Relaxed structures: C2/m TaSb2(20-1) on P4/nmm PbClF(001)

5 cells of TaSb2(20-1) on 8 of PbClF(001), with [132] along [120]; the film is strained by +1.1% and −0.4% in the plane and +0.1% along its normal. The learned potential PET-MAD placed the film on the substrate, for up to three pairs of terminations. DFT then relaxed up to 6 Å on each side of the interface, with the rest of the substrate held and the rest of the film rigid, and the same atoms of each slab alone.

The interface (48 Cl, 48 F, 48 Pb, 60 Sb and 30 Ta atoms), relaxed in r2SCAN+rVV10:
234
Lattice="4.0876 8.1752 0 -12.2628 8.1752 0 0 0 50.4" pbc="T T F"
Cl -6.126 4.093 7.373
Cl -2.038 4.093 7.373
Cl -10.213 8.18 7.373
Cl -6.126 8.18 7.373
Cl -2.038 8.18 7.373
Cl 2.05 8.18 7.373
Cl -10.213 12.268 7.373
Cl -6.126 12.268 7.373
Pb -0.006 2.035 8.459
Pb -8.181 6.123 8.459
Pb -4.094 6.123 8.459
Pb -0.006 6.123 8.459
Pb -8.181 10.211 8.459
Pb -4.094 10.211 8.459
Pb -0.006 10.211 8.459
Pb -8.181 14.298 8.459
F 0.001 0.006 9.955
F -2.042 2.047 9.952
F -4.086 4.093 9.955
F 0.001 4.093 9.955
F -6.129 6.135 9.952
F -2.042 6.135 9.952
F 2.046 6.135 9.952
F -8.174 8.181 9.955
F -4.086 8.181 9.955
F 0.001 8.181 9.955
F -10.217 10.223 9.952
F -6.129 10.223 9.952
F -2.042 10.223 9.952
F -8.174 12.268 9.955
F -4.086 12.268 9.955
F -6.129 14.31 9.952
Pb -6.131 4.089 11.437
Pb -2.044 4.089 11.437
Pb 2.044 4.089 11.437
Pb -10.219 8.177 11.437
Pb -6.131 8.177 11.437
Pb -2.044 8.177 11.437
Pb 2.044 8.177 11.437
Pb -6.131 12.264 11.437
Cl 0 2.044 12.504
Cl -8.175 6.131 12.504
Cl -4.088 6.131 12.504
Cl 0 6.131 12.504
Cl -8.175 10.219 12.504
Cl -4.088 10.219 12.504
Cl 0 10.219 12.504
Cl -8.175 14.306 12.504
Cl -6.131 4.088 14.645
Cl -2.044 4.088 14.645
Cl 2.044 4.088 14.645
Cl -10.219 8.175 14.645
Cl -6.131 8.175 14.645
Cl -2.044 8.175 14.645
Cl 2.044 8.175 14.645
Cl -6.131 12.263 14.645
Pb 0 2.044 15.691
Pb -8.175 6.131 15.691
Pb -4.088 6.131 15.691
Pb 0 6.131 15.691
Pb -8.175 10.219 15.691
Pb -4.088 10.219 15.691
Pb 0 10.219 15.691
Pb -8.175 14.306 15.691
F 0 0 17.172
F -2.044 2.044 17.172
F -4.088 4.088 17.172
F 0 4.088 17.172
F -6.131 6.131 17.172
F -2.044 6.131 17.172
F 2.044 6.131 17.172
F -8.175 8.175 17.172
F -4.088 8.175 17.172
F 0 8.175 17.172
F -10.219 10.219 17.172
F -6.131 10.219 17.172
F -2.044 10.219 17.172
F -8.175 12.263 17.172
F -4.088 12.263 17.172
F -6.131 14.306 17.172
Pb -6.131 4.088 18.653
Pb -2.044 4.088 18.653
Pb 2.044 4.088 18.653
Pb -10.219 8.175 18.653
Pb -6.131 8.175 18.653
Pb -2.044 8.175 18.653
Pb 2.044 8.175 18.653
Pb -6.131 12.263 18.653
Cl 0 2.044 19.698
Cl -8.175 6.131 19.698
Cl -4.088 6.131 19.698
Cl 0 6.131 19.698
Cl -8.175 10.219 19.698
Cl -4.088 10.219 19.698
Cl 0 10.219 19.698
Cl -8.175 14.306 19.698
Cl -6.131 4.088 21.839
Cl -2.044 4.088 21.839
Cl 2.044 4.088 21.839
Cl -10.219 8.175 21.839
Cl -6.131 8.175 21.839
Cl -2.044 8.175 21.839
Cl 2.044 8.175 21.839
Cl -6.131 12.263 21.839
Pb 0.01 2.036 22.884
Pb -8.184 6.133 22.886
Pb -4.094 6.133 22.87
Pb -0.006 6.126 22.86
Pb -8.168 10.217 22.886
Pb -4.083 10.237 22.894
Pb -0.007 10.231 22.883
Pb -8.164 14.295 22.876
F -2.038 2.04 24.348
F -0.004 4.086 24.343
F -6.135 6.146 24.339
F -4.073 8.175 24.342
F -6.126 10.231 24.34
F -4.083 12.286 24.349
F -4.066 4.098 24.362
F -2.049 6.138 24.364
F 2.035 6.12 24.35
F -8.184 8.175 24.356
F -0.01 8.169 24.355
F -10.206 10.196 24.358
F -2.026 10.21 24.357
F -8.187 12.261 24.362
F -6.144 14.309 24.371
F -8.183 16.323 24.356
Pb -2.034 4.091 25.813
Pb -6.146 8.176 25.788
Pb -2.045 8.169 25.806
Pb 2.034 8.155 25.797
Pb -10.207 12.264 25.823
Pb -6.119 4.113 25.869
Pb -10.23 8.169 25.872
Pb -6.124 12.274 25.86
Cl 0.02 1.993 26.789
Cl -8.143 6.15 26.849
Cl -4.082 10.28 26.777
Cl -0.004 6.116 26.853
Cl -4.141 6.164 26.865
Cl -8.142 10.203 26.858
Cl 0.025 10.245 26.854
Cl -8.238 14.244 26.908
Sb -5.619 12.716 29.947
Sb -0.736 2.945 30.017
Sb -5.951 4.375 30.01
Sb -2.323 6.189 30.018
Sb -11.292 7.874 29.96
Sb 1.418 6.027 30.143
Sb -7.597 7.659 30.131
Sb -3.978 9.446 30.055
Sb -9.258 10.95 30.13
Sb -0.236 9.273 30.166
Ta -3.306 3.692 31.027
Ta -4.916 6.932 31.009
Ta 2.47 8.593 31.025
Ta -6.572 10.225 31.019
Ta -8.169 13.521 31.019
Ta -0.747 4.957 32.102
Ta -9.729 6.574 32.065
Ta -2.374 8.209 32.118
Ta -11.374 9.858 32.097
Ta -4.023 11.495 32.077
Sb 1.972 4.274 32.583
Sb -7.022 5.888 32.578
Sb 0.339 7.544 32.595
Sb -8.669 9.172 32.6
Sb -1.33 10.827 32.593
Sb -1.752 2.408 33.082
Sb -3.393 5.669 33.085
Sb -5.028 8.94 33.076
Sb -6.656 12.216 33.075
Sb -8.271 15.486 33.081
Sb 0.743 1.612 35.042
Sb -0.892 4.882 35.042
Sb -2.527 8.152 35.042
Sb -4.162 11.422 35.042
Sb -5.797 14.692 35.042
Sb -6.26 6.26 35.361
Sb 1.098 7.895 35.361
Sb -7.894 9.53 35.361
Sb -0.537 11.165 35.361
Sb -9.53 12.8 35.361
Ta -1.93 2.302 35.999
Ta -3.565 5.572 35.999
Ta -5.2 8.842 35.999
Ta -6.835 12.112 35.999
Ta -8.47 15.382 35.999
Ta 0.684 3.624 37.147
Ta -0.951 6.894 37.147
Ta -9.944 8.529 37.147
Ta -2.586 10.164 37.147
Ta -4.221 13.434 37.147
Sb -5.612 4.562 37.782
Sb 1.745 6.197 37.782
Sb -7.247 7.832 37.782
Sb 0.11 9.467 37.782
Sb -8.882 11.102 37.782
Sb -0.354 1.045 38.105
Sb -1.989 4.315 38.105
Sb -3.624 7.585 38.105
Sb -5.259 10.855 38.105
Sb -6.894 14.125 38.105
Sb 0.503 3.522 40.041
Sb -1.132 6.792 40.041
Sb -10.125 8.427 40.041
Sb -2.767 10.062 40.041
Sb -4.402 13.332 40.041
Sb -4.847 4.931 40.474
Sb 2.511 6.566 40.474
Sb -6.482 8.201 40.474
Sb 0.876 9.836 40.474
Sb -8.117 11.472 40.474
Ta -0.518 0.964 41.025
Ta -2.153 4.234 41.025
Ta -3.788 7.505 41.025
Ta -5.423 10.775 41.025
Ta -7.058 14.045 41.025
Ta 0.413 5.52 42.069
Ta -8.58 7.155 42.069
Ta -1.222 8.79 42.069
Ta -10.215 10.425 42.069
Ta -2.857 12.06 42.069
Sb -4.239 3.186 42.939
Sb -5.874 6.456 42.939
Sb 1.484 8.091 42.939
Sb -7.509 9.726 42.939
Sb -9.144 12.996 42.939
Sb -0.518 3.006 43.188
Sb -2.153 6.276 43.188
Sb -11.146 7.911 43.188
Sb -3.788 9.546 43.188
Sb -5.423 12.816 43.188

The strained slab of C2/m TaSb2(20-1) alone (60 Sb and 30 Ta atoms), relaxed in r2SCAN+rVV10:
90
Lattice="4.0876 8.1752 0 -12.2628 8.1752 0 0 0 26.88" pbc="T T F"
Sb -0.67 2.95 6.849
Sb -2.305 6.22 6.849
Sb -11.298 7.855 6.849
Sb -3.94 9.49 6.849
Sb -5.575 12.76 6.849
Sb -5.936 4.408 6.984
Sb 1.422 6.043 6.984
Sb -7.571 7.678 6.984
Sb -0.213 9.313 6.984
Sb -9.206 10.948 6.984
Ta -3.248 3.71 7.894
Ta -4.883 6.98 7.894
Ta 2.474 8.615 7.894
Ta -6.518 10.25 7.894
Ta -8.153 13.52 7.894
Ta -0.72 4.967 8.961
Ta -9.713 6.602 8.961
Ta -2.355 8.237 8.961
Ta -11.348 9.872 8.961
Ta -3.99 11.507 8.961
Sb 1.988 4.289 9.455
Sb -7.005 5.925 9.455
Sb 0.353 7.56 9.455
Sb -8.64 9.195 9.455
Sb -1.282 10.83 9.455
Sb -1.723 2.424 9.952
Sb -3.358 5.694 9.952
Sb -4.993 8.964 9.952
Sb -6.628 12.234 9.952
Sb -8.263 15.504 9.952
Sb 0.77 1.635 11.91
Sb -0.865 4.905 11.91
Sb -2.5 8.175 11.91
Sb -4.135 11.445 11.91
Sb -5.77 14.715 11.91
Sb -6.233 6.283 12.229
Sb 1.125 7.918 12.229
Sb -7.868 9.553 12.229
Sb -0.51 11.188 12.229
Sb -9.503 12.823 12.229
Ta -1.903 2.325 12.867
Ta -3.538 5.595 12.867
Ta -5.174 8.866 12.867
Ta -6.809 12.136 12.867
Ta -8.444 15.406 12.867
Ta 0.711 3.647 14.015
Ta -0.924 6.917 14.015
Ta -9.917 8.552 14.015
Ta -2.559 10.187 14.015
Ta -4.194 13.457 14.015
Sb -5.586 4.585 14.649
Sb 1.772 6.22 14.649
Sb -7.221 7.856 14.649
Sb 0.137 9.491 14.649
Sb -8.856 11.126 14.649
Sb -0.328 1.068 14.973
Sb -1.963 4.338 14.973
Sb -3.598 7.608 14.973
Sb -5.233 10.878 14.973
Sb -6.868 14.148 14.973
Sb 0.53 3.545 16.909
Sb -1.106 6.816 16.909
Sb -10.098 8.451 16.909
Sb -2.741 10.086 16.909
Sb -4.376 13.356 16.909
Sb -4.82 4.955 17.342
Sb 2.538 6.59 17.342
Sb -6.455 8.225 17.342
Sb 0.903 9.86 17.342
Sb -8.09 11.495 17.342
Ta -0.491 0.988 17.892
Ta -2.126 4.258 17.892
Ta -3.761 7.528 17.892
Ta -5.396 10.798 17.892
Ta -7.031 14.068 17.892
Ta 0.439 5.543 18.937
Ta -8.553 7.178 18.937
Ta -1.196 8.813 18.937
Ta -10.188 10.448 18.937
Ta -2.831 12.083 18.937
Sb -4.212 3.209 19.807
Sb -5.847 6.479 19.807
Sb 1.51 8.114 19.807
Sb -7.482 9.749 19.807
Sb -9.117 13.02 19.807
Sb -0.491 3.029 20.055
Sb -2.126 6.299 20.055
Sb -11.119 7.934 20.055
Sb -3.761 9.569 20.055
Sb -5.396 12.839 20.055
